Relaxed surfaces of Ti4GeSi7 (P-1)

Miller indices refer to the conventional cell with roughly a = 7.2 Å, b = 7.9 Å, c = 8.0 Å, alpha = 89.8°, beta = 63.2°, gamma = 63.0°. A slab's termination, or an adsorbate's site, needn't be the most stable one. Unless it was free, the lattice is the bulk crystal's, which may come from another functional.

A (221) slab with Ge16Ti8 beyond the crystal's formula (Ge22Si42Ti32), relaxed in r2SCAN:
96
Lattice="7.9097 0 0 -3.1681 13.7996 0 0 0 26.5874" pbc="T T F"
Ge 6.592 0.587 7.277
Ge 5.804 4.058 7.317
Ge 5.009 7.521 7.321
Ge 4.212 10.952 7.318
Ge 2.355 3.272 7.585
Ge 1.571 6.727 7.598
Ge 0.779 10.163 7.608
Ge -0.005 13.605 7.598
Ti -0.082 2.71 8.465
Ti -0.886 6.165 8.488
Ti -1.678 9.6 8.495
Ti -2.452 13.038 8.475
Ti 4.637 1.967 8.663
Ti 3.855 5.437 8.668
Ti 3.055 8.882 8.709
Ti 2.259 12.304 8.702
Si 2.071 1.378 9.257
Si 1.275 4.842 9.262
Si 0.49 8.287 9.278
Si -0.299 11.729 9.274
Ge 6.812 0.654 9.712
Si 6.053 4.109 9.696
Si 5.189 7.547 9.705
Si 4.423 11.007 9.697
Si 2.971 7.029 10.442
Si 4.545 0.144 10.464
Ge 3.807 3.599 10.478
Si 2.255 10.504 10.516
Si 0.842 2.919 10.918
Si 0.054 6.367 10.915
Si -0.736 9.819 10.914
Si -1.527 13.264 10.916
Ti 6.231 2.351 11.597
Ti 5.46 5.78 11.575
Ti 4.654 9.253 11.57
Ti 3.854 12.673 11.592
Ti 2.961 1.583 11.885
Ti 2.16 5.038 11.884
Ti 1.384 8.483 11.862
Ti 0.596 11.946 11.863
Si 0.456 1.011 12.503
Si -0.333 4.462 12.502
Si -1.125 7.91 12.496
Si -1.923 11.364 12.498
Si 5.236 0.294 12.801
Ge 3.692 7.201 12.82
Si 2.919 10.65 12.834
Si 4.484 3.759 12.855
Si -0.055 13.599 13.733
Si 2.36 3.264 13.786
Si 1.509 6.708 13.753
Ge 0.737 10.157 13.767
Si 7.141 2.547 14.084
Si 6.351 5.993 14.09
Si 5.554 9.448 14.092
Si 4.762 12.896 14.086
Ti 4.636 1.975 14.702
Ti 3.833 5.412 14.725
Ti 3.045 8.874 14.726
Ti 2.268 12.32 14.704
Ti 1.366 1.207 14.99
Ti 0.575 4.685 14.996
Ti -0.225 8.105 15.018
Ti -1.031 11.578 15.013
Si 6.755 0.639 15.669
Si 5.955 4.094 15.672
Si 5.165 7.539 15.674
Si 4.375 10.99 15.672
Si 3.052 3.414 16.123
Si 2.174 6.854 16.071
Si 1.457 10.329 16.145
Ge 0.622 13.759 16.109
Ge 0.785 2.904 16.875
Si 0.005 6.351 16.89
Si -0.76 9.811 16.883
Si -1.624 13.249 16.891
Si 5.525 2.18 17.33
Si 4.727 5.628 17.314
Si 3.939 9.071 17.309
Si 3.153 12.516 17.326
Ti 2.959 1.591 17.925
Ti 2.169 5.054 17.885
Ti 1.373 8.475 17.879
Ti 0.573 11.921 17.919
Ti 7.679 0.849 18.123
Ti 6.881 4.32 18.112
Ti 6.107 7.758 18.093
Ti 5.314 11.193 18.099
Ge 5.242 0.286 19.003
Ge 4.434 3.753 18.99
Ge 3.65 7.195 18.979
Ge 2.858 10.63 18.989
Ge 1.005 2.971 19.31
Ge 0.216 6.406 19.27
Ge -0.581 9.837 19.266
Ge -1.375 13.3 19.271

A (221) slab with Ge16 beyond the crystal's formula (Ge22Si42Ti24), relaxed in r2SCAN:
88
Lattice="7.9097 0 0 -3.1681 13.7996 0 0 0 25.7984" pbc="T T F"
Ge 2.499 12.093 6.968
Ge 2.574 3.659 7.055
Ge 6.147 0.84 7.219
Ge 2.226 1.152 7.239
Ge 5.348 4.483 7.178
Ge 4.843 7.019 7.216
Ge -0.11 12.501 7.385
Ge 1.131 8.427 7.561
Ge -0.333 4.433 8.399
Si 0.269 0.915 8.51
Si -1.181 7.886 8.453
Si -2.115 11.388 8.486
Si 3.145 7.204 8.923
Si 2.404 10.452 8.878
Si 4.726 0.094 9.003
Si 4.064 3.659 9.095
Ti 1.588 3.001 9.633
Ti 0.76 6.544 9.696
Ti -0.05 9.978 9.69
Ti 6.27 2.328 9.842
Ti 4.634 9.251 9.814
Ti 3.852 12.696 9.773
Ti -0.852 13.47 9.78
Ti 5.477 5.783 9.872
Si 3.706 1.731 10.521
Si 2.915 5.251 10.454
Si 1.313 12.048 10.52
Si 2.104 8.666 10.57
Si -0.234 4.474 10.824
Si -1.797 11.402 10.849
Si 0.527 1.031 10.872
Ge -1.025 7.931 10.885
Si 6.277 0.508 11.668
Si 4.647 7.449 11.681
Ge 3.911 10.892 11.706
Si 5.558 3.997 11.758
Si 2.48 3.312 12.092
Si 1.67 6.737 12.137
Si 0.112 13.63 12.131
Si 0.858 10.179 12.157
Ti -0.071 2.71 12.714
Ti -2.438 13.062 12.735
Ti -0.859 6.136 12.777
Ti -1.669 9.617 12.772
Ti 4.622 1.955 13.026
Ti 3.811 5.436 13.021
Ti 3.023 8.862 13.084
Ti 2.222 12.31 13.063
Si 2.094 1.393 13.642
Si 1.282 4.835 13.661
Si 0.472 8.26 13.706
Si -0.328 11.742 13.668
Si 5.304 7.574 14.041
Ge 6.951 0.68 14.093
Si 6.216 4.123 14.118
Si 4.586 11.064 14.131
Si 4.75 0.17 14.949
Ge 3.978 3.641 14.913
Si 2.425 10.541 14.927
Si 3.186 7.098 14.974
Si 0.849 2.906 15.229
Si 0.037 6.321 15.344
Si -0.753 9.841 15.277
Si -1.528 13.323 15.278
Ti 5.385 5.789 15.926
Ti 6.228 2.321 15.984
Ti 4.592 9.244 15.957
Ti 0.637 11.902 16.019
Ti 3.842 12.676 16.025
Ti 3.003 1.594 16.109
Ti 2.193 5.028 16.103
Ti 1.364 8.571 16.166
Si -1.112 7.913 16.704
Si -1.774 11.478 16.796
Si 0.548 1.12 16.92
Si -0.192 4.368 16.876
Si 5.068 0.184 17.313
Si 4.134 3.686 17.345
Si 2.684 10.657 17.288
Ge 3.286 7.139 17.399
Ge 1.821 3.144 18.238
Ge -0.106 12.87 18.414
Ge 6.02 4.553 18.583
Ge 5.514 7.089 18.621
Ge 0.726 10.42 18.56
Ge 4.715 10.732 18.58
Ge 0.379 7.912 18.743
Ge -2.715 13.279 18.83

A (221) slab with Ge15SiTi4 beyond the crystal's formula (Ge20Si36Ti24), relaxed in r2SCAN:
80
Lattice="7.9097 0 0 -3.1681 13.7996 0 0 0 25.0737" pbc="T T F"
Ge 1.292 1.188 7.273
Ge 0.505 4.692 7.255
Ge -0.301 8.118 7.26
Ge -1.047 11.525 7.259
Ge 6.637 0.598 7.935
Ge 5.851 4.073 8.012
Ge 5.056 7.536 8.01
Ge 4.261 10.957 8.012
Si 2.383 3.282 8.552
Si 1.598 6.74 8.577
Si 0.81 10.163 8.596
Si 0.025 13.602 8.568
Ti -0.039 2.73 9.349
Ti 4.62 1.964 9.403
Ti 3.842 5.444 9.408
Ti -0.84 6.176 9.374
Ti -1.631 9.61 9.388
Ti -2.407 13.038 9.358
Ti 3.046 8.878 9.463
Ti 2.246 12.291 9.452
Si 2.083 1.379 10.128
Si 1.289 4.847 10.141
Si 0.5 8.287 10.166
Si -0.287 11.73 10.16
Ge 6.853 0.663 10.444
Si 6.087 4.123 10.454
Si 5.247 7.561 10.459
Si 4.459 11.008 10.454
Si 4.658 0.167 11.331
Ge 3.884 3.618 11.321
Si 3.103 7.06 11.322
Si 2.341 10.521 11.379
Si 0.853 2.922 11.768
Si 0.067 6.37 11.777
Si -0.725 9.821 11.783
Si -1.516 13.266 11.77
Ti 6.209 2.344 12.364
Ti 5.434 5.782 12.351
Ti 4.631 9.241 12.351
Ti 3.832 12.667 12.363
Ti 2.998 1.588 12.723
Ti 2.195 5.047 12.723
Ti 1.42 8.485 12.71
Ti 0.629 11.962 12.711
Si 0.445 1.009 13.29
Si -0.348 4.459 13.296
Si -1.134 7.907 13.306
Si -1.933 11.363 13.304
Si 5.288 0.308 13.694
Si 2.971 10.663 13.742
Si 4.526 3.769 13.752
Ge 3.745 7.211 13.752
Si 2.382 3.268 14.615
Si 1.542 6.706 14.62
Ge 0.776 10.167 14.629
Si 0.002 13.62 14.619
Si 7.129 2.543 14.908
Si 6.341 5.983 14.933
Si 5.546 9.451 14.946
Si 4.748 12.898 14.913
Ti 4.583 1.952 15.611
Ti 2.215 12.338 15.622
Ti 1.35 1.219 15.685
Ti 0.559 4.653 15.7
Ti 3.788 5.385 15.666
Ti -0.242 8.099 15.724
Ti 3.01 8.865 15.671
Ti -1.041 11.591 15.716
Si 6.819 0.667 16.478
Si 6.032 4.089 16.497
Si 5.246 7.547 16.522
Si 4.436 11.026 16.506
Ge 2.573 3.293 17.064
Ge 1.779 6.756 17.062
Ge 0.993 10.231 17.139
Ge 0.2 13.672 17.062
Ge 0.02 2.712 17.813
Ge -0.785 6.138 17.819
Ge -1.573 9.642 17.801
Ge -2.402 13.104 17.814
